Relaxed structures from a DFT study of RuCpEt(CO)2 adsorbed on bare θ-TaN(0001), ending in Ta

They can include metastable forms and reference structures, such as a clean host or a free molecule. Learned potentials proposed many of the starting structures, and made any amorphous part.

A slab (C9H10N36O2RuTa48), relaxed in r2SCAN+rVV10 with the first 36 atoms held:
106
Lattice="10.1499 0 0 -5.0749 8.79 0 0 0 30" pbc="T T F"
Ta 0 0 5
Ta 5.075 0 5
Ta 2.537 1.465 5
Ta 7.612 1.465 5
Ta 0 2.93 5
Ta 5.075 2.93 5
Ta -2.537 4.395 5
Ta 2.537 4.395 5
Ta 0 5.86 5
Ta 5.075 5.86 5
Ta -2.537 7.325 5
Ta 2.537 7.325 5
N 3.383 0 6.44
N 8.458 0 6.44
N 0.846 1.465 6.44
N 5.921 1.465 6.44
N -1.692 2.93 6.44
N 3.383 2.93 6.44
N 0.846 4.395 6.44
N 5.921 4.395 6.44
N -1.692 5.86 6.44
N 3.383 5.86 6.44
N -4.229 7.325 6.44
N 0.846 7.325 6.44
Ta 0 0 7.88
Ta 5.075 0 7.88
Ta 2.537 1.465 7.88
Ta 7.612 1.465 7.88
Ta 0 2.93 7.88
Ta 5.075 2.93 7.88
Ta -2.537 4.395 7.88
Ta 2.537 4.395 7.88
Ta 0 5.86 7.88
Ta 5.075 5.86 7.88
Ta -2.537 7.325 7.88
Ta 2.537 7.325 7.88
N 3.383 0.003 9.33
N 8.457 0.001 9.319
N 0.849 1.467 9.324
N 5.917 1.469 9.328
N 3.387 2.925 9.331
N 8.455 2.929 9.328
N 0.847 4.392 9.322
N 5.92 4.389 9.329
N -1.694 5.861 9.321
N 3.384 5.856 9.322
N 0.843 7.325 9.319
N 5.92 7.324 9.322
Ta 0.001 0.004 10.757
Ta 5.072 0.003 10.772
Ta 2.54 1.464 10.784
Ta 7.61 1.463 10.768
Ta -0.003 2.93 10.767
Ta 5.075 2.928 10.789
Ta 2.542 4.388 10.769
Ta 7.61 4.397 10.769
Ta -0.001 5.857 10.756
Ta 5.074 5.854 10.764
Ta -2.538 7.334 10.768
Ta 2.535 7.321 10.752
N 3.382 0.003 12.208
N 0.835 1.475 12.191
N 5.922 1.472 12.205
N 3.38 2.921 12.212
N 8.454 2.928 12.193
N 0.847 4.391 12.181
N 5.921 4.39 12.209
N -1.694 5.889 12.169
N 3.383 5.862 12.18
N 0.847 7.295 12.164
N 5.909 7.32 12.173
N 3.394 8.769 12.157
Ta 7.634 1.365 13.643
Ta -0.041 2.939 13.649
Ta 2.494 4.394 13.633
Ta -2.523 4.476 13.639
Ta 0.028 5.888 13.617
Ta 5.077 5.905 13.633
Ta -2.541 7.277 13.648
Ta 2.555 7.307 13.61
Ta 5.065 8.766 13.613
Ta 2.423 1.518 13.743
Ta 5.071 2.949 13.749
Ta 0.03 8.762 13.654
O 8.379 2.932 15.009
C 6.941 2.975 15.026
C 4.024 0.853 15.175
H 4.286 3.917 15.312
O 2.866 1.089 15.731
Ru 5.888 1.579 16.006
C 4.627 3.304 16.271
H 1.843 7.538 16.47
H 3.667 2.936 16.636
H 8.637 0.792 16.835
H 6.172 4.742 16.818
C 1.641 8.46 16.997
C 7.622 0.746 17.201
C 5.19 4.404 17.156
H 4.523 5.273 17.161
C 5.484 0.004 17.632
H -0.489 8.196 17.619
C 6.95 1.753 17.958
C 5.626 1.282 18.222
H 5.282 4.062 18.189
H 7.373 2.691 18.28
H 4.856 1.812 18.761

A slab (C9H10N36O2RuTa48), relaxed in r2SCAN+rVV10 with the first 36 atoms held:
106
Lattice="10.1499 0 0 -5.0749 8.79 0 0 0 30" pbc="T T F"
Ta 0 0 5
Ta 5.075 0 5
Ta 2.537 1.465 5
Ta 7.612 1.465 5
Ta 0 2.93 5
Ta 5.075 2.93 5
Ta -2.537 4.395 5
Ta 2.537 4.395 5
Ta 0 5.86 5
Ta 5.075 5.86 5
Ta -2.537 7.325 5
Ta 2.537 7.325 5
N 3.383 0 6.44
N 8.458 0 6.44
N 0.846 1.465 6.44
N 5.921 1.465 6.44
N -1.692 2.93 6.44
N 3.383 2.93 6.44
N 0.846 4.395 6.44
N 5.921 4.395 6.44
N -1.692 5.86 6.44
N 3.383 5.86 6.44
N -4.229 7.325 6.44
N 0.846 7.325 6.44
Ta 0 0 7.88
Ta 5.075 0 7.88
Ta 2.537 1.465 7.88
Ta 7.612 1.465 7.88
Ta 0 2.93 7.88
Ta 5.075 2.93 7.88
Ta -2.537 4.395 7.88
Ta 2.537 4.395 7.88
Ta 0 5.86 7.88
Ta 5.075 5.86 7.88
Ta -2.537 7.325 7.88
Ta 2.537 7.325 7.88
N 3.378 0 9.323
N 0.844 1.466 9.328
N 5.919 1.463 9.32
N -1.69 2.931 9.322
N 3.382 2.929 9.323
N 0.845 4.396 9.326
N 5.922 4.398 9.326
N -1.694 5.862 9.33
N 3.387 5.857 9.325
N -4.228 7.322 9.328
N 0.845 7.322 9.322
N 3.383 8.787 9.321
Ta 2.533 1.469 10.771
Ta 7.611 1.462 10.756
Ta 0.004 2.93 10.774
Ta 5.077 2.929 10.761
Ta -2.537 4.395 10.769
Ta 2.537 4.394 10.767
Ta -0.004 5.861 10.773
Ta 5.08 5.858 10.778
Ta -2.54 7.33 10.776
Ta 2.539 7.318 10.763
Ta -0.003 8.785 10.759
Ta 5.074 8.789 10.768
N 3.385 0.023 12.173
N 8.428 0.003 12.159
N 0.843 1.472 12.206
N 5.919 1.454 12.169
N 3.389 2.932 12.179
N 8.466 2.914 12.175
N 0.84 4.406 12.194
N 5.93 4.386 12.193
N 3.38 5.849 12.188
N -1.704 5.873 12.212
N -4.22 7.322 12.203
N 0.85 7.31 12.192
Ta 5.09 0.022 13.619
Ta 7.611 1.445 13.624
Ta -0.029 2.931 13.648
Ta 5.071 2.905 13.624
Ta 7.624 4.322 13.641
Ta 2.551 4.419 13.634
Ta 2.513 7.304 13.634
Ta 5.004 8.767 13.635
Ta 2.631 1.516 13.712
Ta -0.023 5.843 13.663
Ta 5.065 5.852 13.698
Ta -2.521 7.428 13.675
O -1.835 5.811 14.987
C -3.301 5.857 15.04
C 1.198 0.512 15.189
O 1.958 1.444 15.688
Ru -4.238 7.365 16.007
H -1.547 7.974 15.981
H 2.744 7.481 16.182
H 3.977 5.123 16.638
C 3.663 7.329 16.74
C -2.247 7.798 16.811
C 4.285 6.084 17.024
H -2.36 8.771 17.286
H 9.223 0.612 17.402
H -1.687 5.759 17.367
C 4.362 8.345 17.446
C -1.659 6.775 17.762
C 5.37 6.324 17.912
H -0.606 7.014 17.953
C 5.408 7.73 18.175
H 6.025 5.576 18.326
H -2.165 6.773 18.73
H -4.04 8.237 18.816

A slab (C9H10N36O2RuTa48), relaxed in r2SCAN+rVV10 with the first 36 atoms held:
106
Lattice="10.1499 0 0 -5.0749 8.79 0 0 0 30" pbc="T T F"
Ta 0 0 5
Ta 5.075 0 5
Ta 2.537 1.465 5
Ta 7.612 1.465 5
Ta 0 2.93 5
Ta 5.075 2.93 5
Ta -2.537 4.395 5
Ta 2.537 4.395 5
Ta 0 5.86 5
Ta 5.075 5.86 5
Ta -2.537 7.325 5
Ta 2.537 7.325 5
N 3.383 0 6.44
N 8.458 0 6.44
N 0.846 1.465 6.44
N 5.921 1.465 6.44
N -1.692 2.93 6.44
N 3.383 2.93 6.44
N 0.846 4.395 6.44
N 5.921 4.395 6.44
N -1.692 5.86 6.44
N 3.383 5.86 6.44
N -4.229 7.325 6.44
N 0.846 7.325 6.44
Ta 0 0 7.88
Ta 5.075 0 7.88
Ta 2.537 1.465 7.88
Ta 7.612 1.465 7.88
Ta 0 2.93 7.88
Ta 5.075 2.93 7.88
Ta -2.537 4.395 7.88
Ta 2.537 4.395 7.88
Ta 0 5.86 7.88
Ta 5.075 5.86 7.88
Ta -2.537 7.325 7.88
Ta 2.537 7.325 7.88
N 0.842 1.463 9.317
N 5.921 1.467 9.326
N 3.386 2.936 9.327
N 8.454 2.928 9.323
N 0.849 4.396 9.327
N 5.919 4.399 9.335
N -1.694 5.858 9.33
N 3.387 5.859 9.336
N 0.847 7.321 9.323
N 5.917 7.319 9.334
N -1.691 8.786 9.318
N 3.383 8.787 9.331
Ta 2.539 1.47 10.742
Ta 7.611 1.459 10.768
Ta -0.004 2.931 10.753
Ta 5.078 2.934 10.774
Ta 2.54 4.399 10.778
Ta 7.608 4.391 10.772
Ta -0.004 5.856 10.767
Ta 5.075 5.86 10.797
Ta -2.539 7.323 10.768
Ta 2.536 7.319 10.774
Ta 0.002 8.787 10.753
Ta 5.073 8.787 10.768
N 3.394 0.018 12.145
N 0.855 1.482 12.145
N 5.921 1.465 12.189
N 3.378 2.932 12.187
N 8.453 2.905 12.179
N 0.841 4.396 12.192
N 5.923 4.395 12.221
N -1.697 5.856 12.199
N 3.378 5.856 12.232
N 0.829 7.309 12.18
N 5.918 7.324 12.233
N 3.381 8.784 12.201
Ta 5.054 0.038 13.604
Ta 0.071 0.087 13.64
Ta 2.534 1.453 13.579
Ta 0.033 2.928 13.598
Ta 7.646 4.308 13.642
Ta -0.022 5.862 13.646
Ta 2.44 7.314 13.639
Ta -2.501 7.428 13.64
Ta 7.619 1.451 13.657
Ta 5.044 2.903 13.671
Ta 2.543 4.351 13.717
Ta 5.059 5.839 13.755
C -3.267 5.849 15.011
O -1.829 5.818 15.02
C 4.173 7.425 15.023
O 3.407 8.632 15.031
C 4.161 4.217 15.452
H 1.871 4.312 15.652
H 4.801 3.354 15.782
H 4.748 5.095 15.806
Ru -4.213 7.352 15.915
C 2.866 4.25 16.242
H 2.725 3.329 16.808
H 1.032 1.394 16.857
H 2.808 5.123 16.894
H -1.749 8.761 16.882
C 1.155 0.391 17.236
C -2.708 8.426 17.247
C -2.997 7.152 17.809
C 5.204 8.367 17.789
H -2.291 6.344 17.927
H 4.167 8.649 17.891
C 5.771 7.11 18.159
H 5.255 6.288 18.63

A slab (C9H10N36O2RuTa48), relaxed in rev-vdW-DF2 with the first 36 atoms held:
106
Lattice="10.1844 0 0 -5.0922 8.8199 0 0 0 30.102" pbc="T T F"
Ta 0 0 5.017
Ta 5.092 0 5.017
Ta 2.546 1.47 5.017
Ta 7.638 1.47 5.017
Ta 0 2.94 5.017
Ta 5.092 2.94 5.017
Ta -2.546 4.41 5.017
Ta 2.546 4.41 5.017
Ta 0 5.88 5.017
Ta 5.092 5.88 5.017
Ta -2.546 7.35 5.017
Ta 2.546 7.35 5.017
N 3.394 0 6.462
N 8.487 0 6.462
N 0.849 1.47 6.462
N 5.941 1.47 6.462
N -1.698 2.94 6.462
N 3.395 2.94 6.462
N 0.849 4.41 6.462
N 5.941 4.41 6.462
N -1.698 5.88 6.462
N 3.394 5.88 6.462
N -4.243 7.35 6.462
N 0.849 7.35 6.462
Ta 0 0 7.907
Ta 5.092 0 7.907
Ta 2.546 1.47 7.907
Ta 7.638 1.47 7.907
Ta 0 2.94 7.907
Ta 5.092 2.94 7.907
Ta -2.546 4.41 7.907
Ta 2.546 4.41 7.907
Ta 0 5.88 7.907
Ta 5.092 5.88 7.907
Ta -2.546 7.35 7.907
Ta 2.546 7.35 7.907
N 3.395 0.003 9.361
N 8.486 0.002 9.351
N 0.852 1.472 9.355
N 5.937 1.475 9.359
N 3.399 2.935 9.363
N 8.484 2.94 9.359
N 0.85 4.407 9.354
N 5.94 4.405 9.361
N -1.7 5.881 9.353
N 3.395 5.877 9.354
N -4.244 7.35 9.354
N 0.846 7.351 9.351
Ta 0.002 0.004 10.794
Ta 5.09 0.003 10.807
Ta 2.548 1.47 10.818
Ta 7.636 1.468 10.803
Ta -0.003 2.941 10.803
Ta 5.093 2.939 10.826
Ta -2.548 4.413 10.806
Ta 2.551 4.404 10.805
Ta -0.002 5.877 10.793
Ta 5.091 5.875 10.8
Ta 2.544 7.346 10.789
Ta -2.546 7.359 10.805
N 3.395 0.006 12.247
N 0.841 1.482 12.233
N 5.942 1.477 12.243
N 8.481 2.937 12.234
N 0.849 4.404 12.221
N 5.939 4.406 12.249
N -1.699 5.908 12.21
N 3.394 5.882 12.219
N 0.849 7.32 12.207
N 5.93 7.346 12.214
N 3.407 8.798 12.198
N 3.393 2.931 12.255
Ta 7.661 1.374 13.683
Ta -0.041 2.951 13.691
Ta 2.501 4.41 13.672
Ta -2.547 4.483 13.69
Ta 0.02 5.909 13.661
Ta 5.096 5.922 13.673
Ta -2.55 7.306 13.693
Ta 2.563 7.333 13.655
Ta 0.029 8.793 13.695
Ta 5.087 8.794 13.659
Ta 2.445 1.526 13.782
Ta 5.089 2.951 13.794
O 8.438 2.92 15.059
C 6.978 2.981 15.089
C 4.049 0.874 15.231
H 4.342 3.904 15.419
O 2.883 1.104 15.789
Ru 5.93 1.556 16.056
C 4.688 3.298 16.373
H 1.9 7.521 16.476
H 3.723 2.928 16.747
H 8.699 0.767 16.883
H 6.255 4.731 16.907
C 1.684 8.443 17.014
C 7.675 0.706 17.243
C 5.272 4.387 17.262
H 4.601 5.264 17.287
H -0.458 8.146 17.622
C 0.441 8.758 17.648
C 6.99 1.696 18.019
C 5.662 1.21 18.268
H 5.383 4.035 18.299
H 7.41 2.635 18.369
H 4.881 1.725 18.821

A slab (C9H10N36O2RuTa48), relaxed in vdW-DF2 with the first 36 atoms held:
106
Lattice="10.427 0 0 -5.2135 9.03 0 0 0 30.819" pbc="T T F"
Ta 0 0 5.137
Ta 5.214 0 5.137
Ta 2.606 1.505 5.137
Ta 7.82 1.505 5.137
Ta 0 3.01 5.137
Ta 5.214 3.01 5.137
Ta -2.606 4.515 5.137
Ta 2.606 4.515 5.137
Ta 0 6.02 5.137
Ta 5.213 6.02 5.137
Ta -2.606 7.525 5.137
Ta 2.606 7.525 5.137
N 3.475 0 6.616
N 8.689 0 6.616
N 0.869 1.505 6.616
N 6.083 1.505 6.616
N -1.738 3.01 6.616
N 3.475 3.01 6.616
N 0.869 4.515 6.616
N 6.083 4.515 6.616
N -1.738 6.02 6.616
N 3.475 6.02 6.616
N -4.345 7.525 6.616
N 0.869 7.525 6.616
Ta 0 0 8.095
Ta 5.214 0 8.095
Ta 2.606 1.505 8.095
Ta 7.82 1.505 8.095
Ta 0 3.01 8.095
Ta 5.214 3.01 8.095
Ta -2.606 4.515 8.095
Ta 2.606 4.515 8.095
Ta 0 6.02 8.095
Ta 5.213 6.02 8.095
Ta -2.606 7.525 8.095
Ta 2.606 7.525 8.095
N 8.69 0.006 9.582
N 0.869 1.504 9.582
N 6.083 1.506 9.587
N 3.478 3.006 9.575
N 8.686 3.008 9.59
N 0.866 4.513 9.572
N 6.084 4.51 9.582
N -1.741 6.019 9.574
N 3.477 6.02 9.57
N -4.346 7.526 9.578
N 0.866 7.527 9.574
N -1.736 9.028 9.582
Ta 2.608 4.515 11.043
Ta -0.003 6.02 11.049
Ta 2.603 7.528 11.045
Ta 0.004 0.005 11.068
Ta 5.214 0.002 11.072
Ta 2.61 1.502 11.062
Ta 7.817 1.51 11.084
Ta -0.004 3.01 11.071
Ta 5.214 3.007 11.073
Ta 7.82 4.512 11.073
Ta 5.215 6.013 11.053
Ta -2.606 7.53 11.061
N 3.481 0 12.532
N 0.893 1.516 12.518
N -1.737 3.018 12.548
N 3.459 3.008 12.482
N 0.873 4.522 12.479
N 6.079 4.499 12.534
N -1.733 6.046 12.484
N 3.475 6.026 12.483
N 0.863 7.494 12.49
N 6.07 7.522 12.495
N 3.476 9.02 12.509
N 6.082 1.512 12.552
Ta 0.119 3.071 14.039
Ta 2.605 4.516 13.976
Ta -0.012 6.025 13.998
Ta 5.185 6.054 13.988
Ta -2.621 7.431 14.012
Ta 2.593 7.494 13.97
Ta 5.213 8.93 14.042
Ta 7.781 1.363 14.102
Ta 2.608 1.55 14.072
Ta 5.151 2.994 14.066
Ta 7.806 4.51 14.059
Ta 0.004 8.968 14.06
O -0.825 1.601 15.07
C 6.96 3.136 15.316
C 4.197 1.01 15.645
O 3.022 1.26 16.174
H 4.317 3.853 16.284
Ru 6.081 1.644 16.434
H 2.076 7.787 16.959
C 4.806 3.399 17.156
H 8.986 0.841 17.275
H 6.391 4.885 17.401
C 1.868 8.705 17.484
C 7.985 0.77 17.666
H 4.019 2.901 17.718
C 5.532 4.485 17.945
H 4.846 5.322 18.132
H -0.222 8.381 18.22
C 0.656 9.006 18.181
C 7.327 1.757 18.451
C 6.017 1.256 18.777
H 7.748 2.696 18.769
H 5.881 4.134 18.919
H 5.279 1.756 19.381

A slab (C9H10N36O2RuTa48), relaxed in rev-vdW-DF2 with the first 36 atoms held:
106
Lattice="10.1844 0 0 -5.0922 8.8199 0 0 0 30.102" pbc="T T F"
Ta 0 0 5.017
Ta 5.092 0 5.017
Ta 2.546 1.47 5.017
Ta 7.638 1.47 5.017
Ta 0 2.94 5.017
Ta 5.092 2.94 5.017
Ta -2.546 4.41 5.017
Ta 2.546 4.41 5.017
Ta 0 5.88 5.017
Ta 5.092 5.88 5.017
Ta -2.546 7.35 5.017
Ta 2.546 7.35 5.017
N 3.394 0 6.462
N 8.487 0 6.462
N 0.849 1.47 6.462
N 5.941 1.47 6.462
N -1.698 2.94 6.462
N 3.395 2.94 6.462
N 0.849 4.41 6.462
N 5.941 4.41 6.462
N -1.698 5.88 6.462
N 3.394 5.88 6.462
N -4.243 7.35 6.462
N 0.849 7.35 6.462
Ta 0 0 7.907
Ta 5.092 0 7.907
Ta 2.546 1.47 7.907
Ta 7.638 1.47 7.907
Ta 0 2.94 7.907
Ta 5.092 2.94 7.907
Ta -2.546 4.41 7.907
Ta 2.546 4.41 7.907
Ta 0 5.88 7.907
Ta 5.092 5.88 7.907
Ta -2.546 7.35 7.907
Ta 2.546 7.35 7.907
N 0.846 1.469 9.348
N -1.696 8.817 9.349
N 5.941 1.473 9.357
N 3.397 2.946 9.358
N 8.483 2.939 9.354
N 0.852 4.411 9.358
N 5.939 4.415 9.365
N -1.699 5.878 9.361
N 3.399 5.879 9.366
N 0.85 7.347 9.354
N 5.937 7.344 9.364
N 3.394 8.817 9.361
Ta 2.548 1.475 10.779
Ta 7.637 1.464 10.804
Ta -0.004 2.942 10.791
Ta 5.095 2.944 10.81
Ta 2.548 4.414 10.813
Ta 7.634 4.406 10.809
Ta -0.004 5.877 10.803
Ta 5.092 5.881 10.832
Ta -2.548 7.349 10.803
Ta 2.545 7.344 10.811
Ta 0.003 8.818 10.79
Ta 5.091 8.818 10.804
N 3.406 0.018 12.186
N 0.859 1.488 12.186
N 5.943 1.471 12.23
N 3.389 2.942 12.227
N 8.482 2.916 12.222
N 0.845 4.412 12.233
N -1.705 5.877 12.237
N 0.832 7.333 12.221
N 3.394 8.814 12.24
N 5.943 4.412 12.26
N 3.39 5.876 12.27
N 5.939 7.35 12.268
Ta 5.07 0.035 13.648
Ta 2.543 1.456 13.627
Ta 0.032 2.937 13.643
Ta 0.068 0.083 13.683
Ta 7.646 1.457 13.701
Ta 5.064 2.915 13.712
Ta 7.663 4.329 13.688
Ta -0.022 5.881 13.69
Ta 2.457 7.336 13.685
Ta -2.513 7.447 13.68
Ta 2.557 4.369 13.754
Ta 5.074 5.857 13.798
C -3.269 5.872 15.073
O -1.813 5.852 15.071
C 4.179 7.458 15.08
O 3.418 8.688 15.082
C 4.176 4.239 15.49
H 1.876 4.321 15.696
H 4.822 3.366 15.821
H 4.77 5.121 15.852
Ru -4.222 7.391 15.966
C 2.878 4.264 16.288
H 3.18 0.284 16.855
H 2.741 3.335 16.859
H 2.815 5.142 16.948
H 0.705 1.392 16.985
C 0.98 0.397 17.325
C -2.806 8.633 17.256
C -2.892 7.312 17.792
H -2.071 6.601 17.853
C 5.192 8.253 17.905
H 4.126 8.392 18.072
C 5.943 7.074 18.212
H 5.567 6.173 18.69

A slab (C9H10N36O2RuTa48), relaxed in vdW-DF2 with the first 36 atoms held:
106
Lattice="10.427 0 0 -5.2135 9.03 0 0 0 30.819" pbc="T T F"
Ta 0 0 5.137
Ta 5.214 0 5.137
Ta 2.606 1.505 5.137
Ta 7.82 1.505 5.137
Ta 0 3.01 5.137
Ta 5.214 3.01 5.137
Ta -2.606 4.515 5.137
Ta 2.606 4.515 5.137
Ta 0 6.02 5.137
Ta 5.213 6.02 5.137
Ta -2.606 7.525 5.137
Ta 2.606 7.525 5.137
N 3.475 0 6.616
N 8.689 0 6.616
N 0.869 1.505 6.616
N 6.083 1.505 6.616
N -1.738 3.01 6.616
N 3.475 3.01 6.616
N 0.869 4.515 6.616
N 6.083 4.515 6.616
N -1.738 6.02 6.616
N 3.475 6.02 6.616
N -4.345 7.525 6.616
N 0.869 7.525 6.616
Ta 0 0 8.095
Ta 5.214 0 8.095
Ta 2.606 1.505 8.095
Ta 7.82 1.505 8.095
Ta 0 3.01 8.095
Ta 5.214 3.01 8.095
Ta -2.606 4.515 8.095
Ta 2.606 4.515 8.095
Ta 0 6.02 8.095
Ta 5.213 6.02 8.095
Ta -2.606 7.525 8.095
Ta 2.606 7.525 8.095
N 0.865 1.503 9.572
N 6.082 1.507 9.581
N 3.478 3.016 9.582
N 8.686 3.009 9.577
N 0.872 4.516 9.583
N 6.081 4.519 9.59
N -1.739 6.019 9.586
N 3.479 6.019 9.591
N 0.87 7.522 9.577
N 6.079 7.519 9.59
N -1.737 9.026 9.572
N 3.475 9.028 9.587
Ta 2.608 1.509 11.034
Ta -0.004 3.011 11.048
Ta 0.003 9.027 11.048
Ta 7.818 1.5 11.063
Ta 5.216 3.015 11.069
Ta 2.61 4.519 11.075
Ta 7.816 4.513 11.067
Ta -0.002 6.016 11.062
Ta 5.213 6.02 11.089
Ta -2.607 7.521 11.064
Ta 2.608 7.52 11.069
Ta 5.209 9.027 11.064
N 3.485 0.015 12.47
N 8.687 0 12.53
N 0.877 1.519 12.47
N 6.079 1.507 12.517
N 3.473 3.014 12.514
N 8.676 2.993 12.506
N 0.867 4.515 12.52
N 6.086 4.513 12.547
N -1.74 6.018 12.528
N 0.863 7.505 12.507
N 3.469 6.016 12.558
N 6.079 7.523 12.573
Ta 2.605 1.496 13.946
Ta 5.191 0.041 13.979
Ta 0.083 0.106 14.023
Ta 7.822 1.499 14.027
Ta 0.038 3.01 13.972
Ta 7.853 4.408 14.016
Ta -0.013 6.02 14.018
Ta 2.492 7.501 14.017
Ta -2.563 7.647 14.022
Ta 5.18 2.978 14.054
Ta 2.62 4.467 14.094
Ta 5.205 6.01 14.112
O -1.928 5.944 15.445
C -3.389 6.02 15.389
C 4.31 7.602 15.401
O 3.497 8.805 15.46
C 4.239 4.225 15.992
H 4.884 3.355 16.262
H 1.991 4.39 16.256
H 4.813 5.087 16.345
Ru -4.333 7.543 16.343
C 2.939 4.178 16.823
H 2.778 3.188 17.252
H 3.324 0.014 17.493
H 0.983 1.371 17.5
H 2.946 4.934 17.614
C 1.131 0.356 17.831
C -2.842 8.667 17.827
C -3.094 7.359 18.345
C 5.335 8.519 18.35
H -2.361 6.575 18.456
H 4.292 8.768 18.467
C 5.944 7.265 18.686
H 5.451 6.413 19.125
